Relaxed structures: ScZr4TiSi4

In ScZr4TiSi4, every Si atom was replaced by Ge, Sn or Pb. Each began in the structure of ScZr4TiSi4, and the atoms and the lattice relaxed within its symmetry.

ScZr4TiSi4 (P4/m), relaxed in PBEsol (our DFT code):
{"group": "P4/m", "cell": {"a": 6.924, "c": 3.704}, "sites": [["Sc", "1a", 0, 0, 0], ["Si", "4j", 0.1267, 0.6224, 0], ["Ti", "1c", 0.5, 0.5, 0], ["Zr", "4k", 0.179, 0.3323, 0.5]]}

ScZr4TiSi4 (P4/m), relaxed in vdW-DF3-opt2 (Quantum ESPRESSO):
{"group": "P4/m", "cell": {"a": 6.952, "c": 3.73}, "sites": [["Sc", "1a", 0, 0, 0], ["Si", "4j", 0.1268, 0.6227, 0], ["Ti", "1c", 0.5, 0.5, 0], ["Zr", "4k", 0.1792, 0.3323, 0.5]]}

ScZr4TiSi4 (P4/m), relaxed in r2SCAN+SOC (our DFT code):
{"group": "P4/m", "cell": {"a": 6.973, "c": 3.752}, "sites": [["Sc", "1a", 0, 0, 0], ["Si", "4j", 0.1268, 0.6219, 0], ["Ti", "1c", 0.5, 0.5, 0], ["Zr", "4k", 0.1786, 0.3329, 0.5]]}

ScZr4TiSi4 (P4/m), relaxed in HSE06 (our DFT code):
{"group": "P4/m", "cell": {"a": 6.95, "c": 3.749}, "sites": [["Sc", "1a", 0, 0, 0], ["Si", "4j", 0.1283, 0.6226, 0], ["Ti", "1c", 0.5, 0.5, 0], ["Zr", "4k", 0.1785, 0.3345, 0.5]]}

ScZr4TiSi4 (P4/m), relaxed in HISS+SOC (our DFT code):
{"group": "P4/m", "cell": {"a": 6.929, "c": 3.751}, "sites": [["Sc", "1a", 0, 0, 0], ["Si", "4j", 0.1287, 0.6221, 0], ["Ti", "1c", 0.5, 0.5, 0], ["Zr", "4k", 0.1784, 0.3341, 0.5]]}

ScZr4TiSi4 (P4/m), relaxed in LDA (SIESTA):
{"group": "P4/m", "cell": {"a": 6.888, "c": 3.671}, "sites": [["Sc", "1a", 0, 0, 0], ["Si", "4j", 0.1263, 0.6225, 0], ["Ti", "1c", 0.5, 0.5, 0], ["Zr", "4k", 0.1796, 0.3315, 0.5]]}

ScZr4TiGe4 (P4/m), relaxed in PBEsol (our DFT code):
{"group": "P4/m", "cell": {"a": 7.021, "c": 3.749}, "sites": [["Ge", "4j", 0.1328, 0.6298, 0], ["Sc", "1a", 0, 0, 0], ["Ti", "1c", 0.5, 0.5, 0], ["Zr", "4k", 0.176, 0.3358, 0.5]]}

ScZr4TiGe4 (P4/m), relaxed in r2SCAN+SOC (our DFT code):
{"group": "P4/m", "cell": {"a": 7.075, "c": 3.799}, "sites": [["Ge", "4j", 0.1334, 0.6301, 0], ["Sc", "1a", 0, 0, 0], ["Ti", "1c", 0.5, 0.5, 0], ["Zr", "4k", 0.1757, 0.3369, 0.5]]}

ScZr4TiGe4 (P4/m), relaxed in HISS+SOC (our DFT code):
{"group": "P4/m", "cell": {"a": 7.031, "c": 3.787}, "sites": [["Ge", "4j", 0.1339, 0.6295, 0], ["Sc", "1a", 0, 0, 0], ["Ti", "1c", 0.5, 0.5, 0], ["Zr", "4k", 0.1764, 0.3375, 0.5]]}

ScZr4TiSn4 (P4/m), relaxed in PBEsol (our DFT code):
{"group": "P4/m", "cell": {"a": 7.464, "c": 3.918}, "sites": [["Sc", "1a", 0, 0, 0], ["Sn", "4j", 0.1382, 0.6371, 0], ["Ti", "1c", 0.5, 0.5, 0], ["Zr", "4k", 0.1724, 0.3417, 0.5]]}

ScZr4TiSn4 (P4/m), relaxed in r2SCAN+SOC (our DFT code):
{"group": "P4/m", "cell": {"a": 7.519, "c": 3.974}, "sites": [["Sc", "1a", 0, 0, 0], ["Sn", "4j", 0.1382, 0.6373, 0], ["Ti", "1c", 0.5, 0.5, 0], ["Zr", "4k", 0.173, 0.3427, 0.5]]}

ScZr4TiSn4 (P4/m), relaxed in HISS+SOC (our DFT code):
{"group": "P4/m", "cell": {"a": 7.457, "c": 3.975}, "sites": [["Sc", "1a", 0, 0, 0], ["Sn", "4j", 0.1376, 0.6365, 0], ["Ti", "1c", 0.5, 0.5, 0], ["Zr", "4k", 0.1751, 0.3438, 0.5]]}

ScZr4TiPb4 (P4/m), relaxed in PBEsol (our DFT code):
{"group": "P4/m", "cell": {"a": 7.591, "c": 3.97}, "sites": [["Pb", "4j", 0.1425, 0.6432, 0], ["Sc", "1a", 0, 0, 0], ["Ti", "1c", 0.5, 0.5, 0], ["Zr", "4k", 0.1689, 0.3468, 0.5]]}

ScZr4TiPb4 (P4/m), relaxed in vdW-DF3-opt2 (Quantum ESPRESSO):
{"group": "P4/m", "cell": {"a": 7.626, "c": 3.994}, "sites": [["Pb", "4j", 0.1426, 0.6442, 0], ["Sc", "1a", 0, 0, 0], ["Ti", "1c", 0.5, 0.5, 0], ["Zr", "4k", 0.1692, 0.3477, 0.5]]}

ScZr4TiPb4 (P4/m), relaxed in r2SCAN+SOC (our DFT code):
{"group": "P4/m", "cell": {"a": 7.637, "c": 4.015}, "sites": [["Pb", "4j", 0.1435, 0.6449, 0], ["Sc", "1a", 0, 0, 0], ["Ti", "1c", 0.5, 0.5, 0], ["Zr", "4k", 0.1687, 0.3493, 0.5]]}

ScZr4TiPb4 (P4/m), relaxed in HSE06 (our DFT code):
{"group": "P4/m", "cell": {"a": 7.612, "c": 4.016}, "sites": [["Pb", "4j", 0.1417, 0.6439, 0], ["Sc", "1a", 0, 0, 0], ["Ti", "1c", 0.5, 0.5, 0], ["Zr", "4k", 0.1718, 0.3498, 0.5]]}

ScZr4TiPb4 (P4/m), relaxed in HISS+SOC (our DFT code):
{"group": "P4/m", "cell": {"a": 7.579, "c": 4.007}, "sites": [["Pb", "4j", 0.1423, 0.6444, 0], ["Sc", "1a", 0, 0, 0], ["Ti", "1c", 0.5, 0.5, 0], ["Zr", "4k", 0.1716, 0.3508, 0.5]]}

ScZr4TiPb4 (P4/m), relaxed in LDA (SIESTA):
{"group": "P4/m", "cell": {"a": 7.551, "c": 3.95}, "sites": [["Pb", "4j", 0.1425, 0.6439, 0], ["Sc", "1a", 0, 0, 0], ["Ti", "1c", 0.5, 0.5, 0], ["Zr", "4k", 0.1693, 0.3466, 0.5]]}

ScZr4TiGe4 (P4/m), held on the lattice of ScZr4TiSi4, relaxed in r2SCAN (our DFT code):
{"group": "P4/m", "cell": {"a": 6.973, "c": 3.752}, "sites": [["Ge", "4j", 0.1326, 0.6295, 0], ["Sc", "1a", 0, 0, 0], ["Ti", "1c", 0.5, 0.5, 0], ["Zr", "4k", 0.176, 0.3357, 0.5]]}

ScZr4TiGe4 (P4/m), held on the lattice of ScZr4TiSi4, relaxed in PBEsol (our DFT code):
{"group": "P4/m", "cell": {"a": 6.924, "c": 3.704}, "sites": [["Ge", "4j", 0.1321, 0.6293, 0], ["Sc", "1a", 0, 0, 0], ["Ti", "1c", 0.5, 0.5, 0], ["Zr", "4k", 0.1763, 0.3348, 0.5]]}

ScZr4TiGe4 (P4/m), held on the lattice of ScZr4TiSi4, relaxed in r2SCAN+SOC (our DFT code):
{"group": "P4/m", "cell": {"a": 6.973, "c": 3.752}, "sites": [["Ge", "4j", 0.1326, 0.6295, 0], ["Sc", "1a", 0, 0, 0], ["Ti", "1c", 0.5, 0.5, 0], ["Zr", "4k", 0.1759, 0.3356, 0.5]]}

ScZr4TiGe4 (P4/m), held on the lattice of ScZr4TiSi4, relaxed in HISS+SOC (our DFT code):
{"group": "P4/m", "cell": {"a": 6.931, "c": 3.75}, "sites": [["Ge", "4j", 0.1333, 0.629, 0], ["Sc", "1a", 0, 0, 0], ["Ti", "1c", 0.5, 0.5, 0], ["Zr", "4k", 0.1764, 0.3364, 0.5]]}
